Relaxed structures from a DFT study of one Bi atom on free-standing monolayer 1H-WS2 with two neighbouring empty S columns

They can include metastable forms and reference structures, such as a clean host or a free molecule. Learned potentials proposed many of the starting structures, and made any amorphous part.

A slab (BiS50W27, net moment 1 μB), relaxed in r2SCAN+rVV10:
78
Lattice="14.2655 8.2362 0 -14.2655 8.2362 0 0 0 17" pbc="T T F"
S 3.931 4.086 6.535
S 7.138 4.125 6.529
S 2.368 6.845 6.548
S 5.56 6.875 6.541
S -8.764 9.591 6.54
S -5.552 9.601 6.533
S -2.358 9.617 6.539
S 0.8 9.617 6.549
S -3.928 12.378 6.534
S -2.33 4.027 6.612
S 0.735 4.007 6.599
S -5.54 4.111 6.572
S -3.961 6.842 6.558
S -0.794 6.829 6.569
S -10.469 6.897 6.601
S -7.18 6.862 6.558
S 8.795 6.9 6.563
S -12.087 9.485 6.613
S 3.953 9.637 6.554
S 7.165 9.624 6.562
S 10.451 9.616 6.611
S 5.509 12.38 6.574
S -0.718 12.451 6.552
S 2.304 12.455 6.576
S -2.182 15.211 6.608
W 3.915 2.259 8.101
W -7.15 5.038 8.124
W -3.952 5.016 8.134
W 2.364 5.004 8.11
W 5.54 5.027 8.088
W -8.781 7.785 8.121
W -5.565 7.773 8.105
W -2.377 7.781 8.112
W 0.792 7.776 8.112
W 3.96 7.784 8.102
W 7.161 7.783 8.108
W -7.148 10.522 8.086
W -3.955 10.533 8.089
W 5.547 10.535 8.119
W 8.758 10.521 8.131
W -0.773 10.552 8.101
W 2.357 10.558 8.118
W -5.524 13.279 8.091
W -2.332 13.295 8.102
W 3.899 13.305 8.142
W 0.769 13.45 8.14
W -2.23 2.244 8.208
W 0.662 2.216 8.194
W -0.788 5 8.159
W -12.091 7.705 8.187
W 10.398 7.792 8.151
W -0.596 15.863 8.226
S 7.136 4.121 9.642
S -5.555 9.618 9.648
S -5.552 4.115 9.685
S -2.367 4.083 9.725
S 0.795 4.081 9.709
S 3.957 4.098 9.652
S -10.421 6.889 9.708
S -7.167 6.876 9.674
S -3.97 6.869 9.674
S -0.793 6.872 9.685
S 2.381 6.852 9.664
S 5.555 6.859 9.653
S 8.754 6.863 9.668
S -11.941 9.562 9.704
S -8.744 9.621 9.655
S -2.369 9.632 9.658
S 0.789 9.618 9.668
S 3.951 9.622 9.67
S 7.148 9.608 9.676
S 10.38 9.608 9.713
S -3.944 12.36 9.651
S -0.746 12.417 9.67
S 2.297 12.431 9.693
S 5.52 12.367 9.683
S -2.269 15.058 9.727
Bi -0.662 1.093 10.471

A slab (BiS50W27, net moment 1 μB), relaxed in r2SCAN+rVV10:
78
Lattice="14.2655 8.2362 0 -14.2655 8.2362 0 0 0 17" pbc="T T F"
S -5.535 4.141 6.549
S 3.925 4.108 6.541
S 7.142 4.14 6.53
S -7.152 6.885 6.548
S 5.54 6.884 6.534
S 8.756 6.902 6.535
S -8.76 9.619 6.536
S -5.53 9.634 6.542
S 7.151 9.642 6.539
S 2.172 1.284 6.612
S -2.325 4.024 6.577
S 0.74 3.978 6.602
S -0.788 6.838 6.575
S 2.354 6.844 6.559
S -10.426 6.891 6.599
S -3.942 6.862 6.554
S 12.082 6.997 6.609
S -2.347 9.65 6.563
S 0.791 9.64 6.573
S 3.946 9.642 6.558
S 10.426 9.646 6.552
S -3.892 12.423 6.564
S 5.519 12.391 6.569
S -0.712 12.5 6.612
S 2.322 12.462 6.612
W -2.231 2.196 8.14
W 3.915 2.282 8.102
W -3.942 5.019 8.118
W -0.792 4.981 8.142
W 2.352 4.997 8.121
W 5.539 5.041 8.087
W -7.134 5.055 8.111
W 8.738 5.07 8.093
W -8.749 7.802 8.11
W -5.543 7.794 8.102
W -2.368 7.793 8.12
W 0.789 7.782 8.125
W 3.951 7.787 8.105
W 7.145 7.802 8.09
W 10.348 7.826 8.103
W -7.141 10.541 8.089
W 5.551 10.544 8.112
W 8.753 10.548 8.101
W -3.943 10.567 8.109
W -0.774 10.581 8.132
W 2.368 10.563 8.133
W 0.629 2.168 8.186
W -12.014 7.724 8.193
W 13.441 8.042 8.228
W 3.937 13.311 8.158
W -2.319 13.366 8.152
W 0.828 13.441 8.208
S 7.138 4.14 9.644
S 5.553 6.874 9.649
S 2.311 1.371 9.704
S -2.35 4.03 9.693
S 0.757 4.024 9.708
S -5.541 4.131 9.668
S 3.961 4.11 9.656
S 2.372 6.849 9.674
S -10.332 6.905 9.708
S -7.14 6.892 9.664
S -3.956 6.867 9.671
S -0.794 6.854 9.683
S 8.733 6.898 9.652
S 11.905 6.999 9.728
S -8.737 9.634 9.653
S -5.547 9.637 9.654
S -2.369 9.643 9.677
S 0.789 9.628 9.685
S 3.964 9.621 9.673
S 7.158 9.626 9.658
S 10.381 9.638 9.67
S -3.944 12.407 9.669
S -0.753 12.443 9.714
S 2.353 12.403 9.724
S 5.556 12.371 9.685
Bi 0.619 15.373 10.47

A slab (BiS50W27, net moment 1 μB), relaxed in r2SCAN+rVV10:
78
Lattice="14.2655 8.2362 0 -14.2655 8.2362 0 0 0 17" pbc="T T F"
S 0.758 4.008 6.649
S -5.495 4.113 6.617
S 3.967 4.071 6.586
S -0.762 6.834 6.624
S 2.403 6.834 6.602
S -10.401 6.86 6.627
S -7.133 6.87 6.606
S -3.92 6.856 6.612
S 5.605 6.859 6.6
S 8.854 6.9 6.635
S -8.74 9.6 6.595
S -5.508 9.622 6.597
S -2.317 9.637 6.605
S 0.83 9.617 6.604
S 3.994 9.618 6.598
S 7.204 9.606 6.611
S -7.077 12.364 6.601
S -3.855 12.414 6.619
S 2.352 12.434 6.621
S 5.571 12.355 6.606
S -0.668 12.477 6.62
S -2.299 4.039 6.669
S 12.188 7.04 6.698
S -12.07 9.441 6.701
S 10.46 9.61 6.669
W 5.575 5.014 8.15
W -10.348 10.486 8.145
W -7.113 10.523 8.149
W -7.104 5.033 8.164
W -3.918 5.026 8.187
W -0.76 5.009 8.214
W 2.393 4.987 8.163
W -12.063 7.597 8.216
W -8.746 7.772 8.162
W -5.523 7.785 8.158
W -2.337 7.792 8.17
W 0.828 7.775 8.164
W 4.002 7.772 8.153
W 7.205 7.775 8.167
W 10.447 7.813 8.231
W 2.403 10.542 8.163
W 5.59 10.52 8.162
W 8.784 10.524 8.185
W -3.906 10.551 8.158
W -0.727 10.567 8.166
W -5.471 13.288 8.167
W -2.243 13.341 8.192
W 3.972 13.269 8.173
W 0.852 13.442 8.2
W 0.724 2.228 8.252
W -2.269 2.252 8.283
W -0.573 15.99 8.352
S -5.519 4.125 9.736
S 3.97 4.073 9.708
S -10.35 6.841 9.739
S 2.419 6.843 9.712
S 5.591 6.85 9.71
S -7.127 6.874 9.715
S -3.934 6.88 9.728
S -0.756 6.879 9.741
S 8.799 6.869 9.739
S -8.741 9.607 9.698
S -5.515 9.625 9.709
S -2.324 9.642 9.721
S 0.834 9.615 9.722
S 3.994 9.609 9.717
S 7.178 9.603 9.729
S 5.579 12.348 9.727
S -7.089 12.354 9.707
S -3.877 12.382 9.72
S -0.676 12.43 9.744
S 2.37 12.408 9.735
S -2.352 4.111 9.79
S 0.837 4.092 9.769
S 10.36 9.628 9.793
S -2.192 15.107 9.832
S -0.747 1.316 9.897
Bi -12.004 9.372 10.414

A slab (BiS50W27, net moment 1 μB), relaxed in r2SCAN+rVV10:
78
Lattice="14.2655 8.2362 0 -14.2655 8.2362 0 0 0 17" pbc="T T F"
S 8.804 6.929 6.548
S 12.073 7.048 6.538
S -2.318 4.099 6.615
S 3.949 4.098 6.611
S -5.514 4.178 6.594
S 7.192 4.152 6.564
S -0.764 6.841 6.613
S 2.386 6.798 6.616
S -7.168 6.923 6.621
S -3.936 6.899 6.59
S 5.594 6.874 6.563
S -8.728 9.625 6.611
S -5.491 9.65 6.573
S 0.836 9.608 6.585
S 4.013 9.593 6.569
S -2.307 9.654 6.569
S 7.193 9.65 6.562
S 10.413 9.698 6.574
S -3.843 12.442 6.561
S 2.465 12.358 6.56
S 5.59 12.382 6.588
S -0.639 12.48 6.58
S 0.772 3.917 6.71
S -10.441 6.917 6.664
S -13.258 8.764 6.724
W 5.594 5.053 8.126
W 8.801 5.096 8.103
W -5.524 7.825 8.148
W -2.346 7.821 8.148
W 4.006 7.766 8.135
W 7.197 7.812 8.113
W 10.395 7.869 8.116
W 13.372 8.281 8.141
W 2.44 10.497 8.141
W 5.598 10.53 8.136
W -7.075 10.562 8.131
W -3.884 10.592 8.117
W -0.724 10.583 8.131
W 8.766 10.575 8.14
W -2.238 13.405 8.108
W -2.302 2.315 8.192
W -0.778 5.025 8.211
W 2.392 4.971 8.206
W -7.11 5.067 8.158
W -3.931 5.075 8.165
W -8.756 7.848 8.2
W 0.818 7.78 8.156
W -10.189 10.585 8.227
W 1.031 13.284 8.164
W 4.011 13.256 8.177
W -12.173 7.272 8.286
W 0.49 2.259 8.366
S -3.848 12.452 9.649
S -5.52 4.159 9.713
S 7.221 4.17 9.675
S -7.125 6.908 9.716
S -3.938 6.918 9.715
S -0.777 6.903 9.728
S 2.412 6.86 9.711
S 5.618 6.884 9.681
S 8.799 6.918 9.666
S 12.011 7.006 9.675
S 0.828 9.627 9.698
S 4.021 9.589 9.702
S 7.191 9.625 9.693
S -5.473 9.677 9.688
S -2.319 9.681 9.691
S 10.377 9.667 9.723
S 5.607 12.345 9.723
S -0.673 12.482 9.686
S -2.363 4.125 9.77
S 4.041 4.171 9.762
S -10.364 6.839 9.788
S -8.619 9.656 9.756
S 2.458 12.318 9.755
S 0.753 4.133 9.853
S -13.67 8.177 9.99
Bi 2.534 1.598 10.462

A slab (BiS50W27, net moment 1 μB), relaxed in r2SCAN+rVV10:
78
Lattice="14.2655 8.2362 0 -14.2655 8.2362 0 0 0 17" pbc="T T F"
Bi 2.534 1.599 6.54
S -13.667 8.173 7.01
S 0.753 4.131 7.149
S -2.365 4.127 7.23
S 4.039 4.173 7.239
S -10.368 6.844 7.218
S -8.621 9.657 7.245
S 2.455 12.321 7.247
S -5.522 4.161 7.287
S 7.219 4.172 7.324
S -7.128 6.91 7.285
S -3.94 6.919 7.284
S -0.778 6.904 7.271
S 2.41 6.861 7.289
S 5.616 6.886 7.318
S 8.797 6.919 7.333
S 12.009 7.006 7.323
S 0.827 9.629 7.301
S 4.019 9.591 7.299
S 7.189 9.627 7.307
S -5.475 9.678 7.312
S -2.32 9.682 7.308
S 10.375 9.668 7.276
S 5.604 12.348 7.278
S -0.674 12.483 7.315
S -3.85 12.452 7.35
W 0.488 2.259 8.636
W -12.178 7.272 8.721
W -2.304 2.316 8.807
W -0.78 5.027 8.789
W 2.39 4.972 8.795
W -7.112 5.068 8.842
W -3.933 5.076 8.834
W 0.816 7.782 8.844
W -8.757 7.851 8.802
W -10.187 10.589 8.775
W 1.028 13.284 8.839
W 4.009 13.258 8.825
W 5.592 5.055 8.874
W 8.799 5.097 8.896
W -5.525 7.826 8.852
W -2.348 7.822 8.851
W 4.004 7.767 8.865
W 7.195 7.814 8.886
W 10.393 7.87 8.882
W 13.369 8.28 8.857
W 2.438 10.498 8.859
W 5.596 10.532 8.864
W -7.076 10.563 8.869
W -3.886 10.593 8.883
W -0.726 10.584 8.869
W 8.765 10.576 8.859
W -2.24 13.405 8.892
S 0.77 3.918 10.291
S -10.441 6.919 10.339
S -13.265 8.763 10.28
S -2.32 4.101 10.384
S 3.948 4.101 10.39
S -5.515 4.179 10.406
S 7.191 4.154 10.436
S -0.766 6.842 10.386
S 2.385 6.8 10.385
S -7.169 6.924 10.38
S -3.937 6.9 10.409
S 5.593 6.876 10.437
S -8.727 9.627 10.391
S 0.834 9.608 10.415
S 4.012 9.594 10.431
S -5.492 9.651 10.427
S -2.309 9.655 10.431
S 7.192 9.651 10.438
S 10.412 9.699 10.424
S -3.845 12.443 10.438
S 2.464 12.357 10.442
S 5.588 12.384 10.413
S -0.643 12.48 10.421
S 8.803 6.931 10.45
S 12.071 7.049 10.46

A slab (BiS50W27, net moment 1 μB), relaxed in r2SCAN+rVV10:
78
Lattice="14.2655 8.2362 0 -14.2655 8.2362 0 0 0 17" pbc="T T F"
Bi -12.018 9.372 6.587
S -0.759 1.318 7.102
S -2.364 4.112 7.211
S 0.825 4.092 7.231
S 10.348 9.63 7.208
S -2.204 15.108 7.169
S -5.531 4.126 7.265
S 3.959 4.075 7.291
S -10.362 6.843 7.262
S 2.407 6.844 7.288
S -7.139 6.876 7.285
S -3.946 6.881 7.273
S -0.768 6.88 7.26
S 5.58 6.852 7.291
S 8.788 6.871 7.261
S -8.752 9.609 7.302
S -5.526 9.626 7.291
S -2.336 9.644 7.279
S 0.822 9.616 7.279
S 3.982 9.61 7.284
S 7.167 9.605 7.272
S 5.567 12.35 7.274
S -7.101 12.356 7.293
S -3.888 12.384 7.28
S -0.688 12.432 7.256
S 2.358 12.409 7.266
W -0.586 15.993 8.648
W 0.711 2.229 8.749
W -2.281 2.254 8.718
W -7.116 5.035 8.836
W -3.93 5.027 8.814
W -0.772 5.01 8.786
W 2.382 4.988 8.837
W 5.563 5.016 8.85
W -12.077 7.598 8.784
W -8.757 7.774 8.837
W -5.535 7.787 8.842
W -2.349 7.794 8.831
W 0.816 7.776 8.837
W 3.99 7.774 8.848
W 7.193 7.777 8.833
W 10.436 7.815 8.77
W 2.391 10.543 8.838
W 5.578 10.521 8.839
W 8.772 10.526 8.816
W -3.918 10.553 8.842
W -0.739 10.568 8.835
W -5.483 13.29 8.834
W -2.255 13.342 8.809
W 3.96 13.271 8.827
W 0.841 13.443 8.801
W -10.36 10.488 8.854
W -7.125 10.525 8.851
S -2.311 4.04 10.332
S 12.176 7.041 10.302
S -12.082 9.442 10.299
S 10.449 9.612 10.332
S 0.747 4.01 10.351
S -5.508 4.115 10.384
S 3.956 4.072 10.413
S -0.773 6.836 10.377
S 2.391 6.835 10.398
S -10.412 6.862 10.372
S -7.145 6.871 10.395
S -3.932 6.858 10.388
S 5.593 6.86 10.4
S 8.842 6.901 10.366
S -8.753 9.603 10.404
S -5.52 9.624 10.403
S -2.329 9.639 10.396
S 0.818 9.618 10.397
S 3.982 9.619 10.403
S 7.192 9.608 10.39
S -7.088 12.365 10.399
S -3.867 12.416 10.381
S 2.34 12.435 10.38
S 5.559 12.357 10.395
S -0.68 12.478 10.381
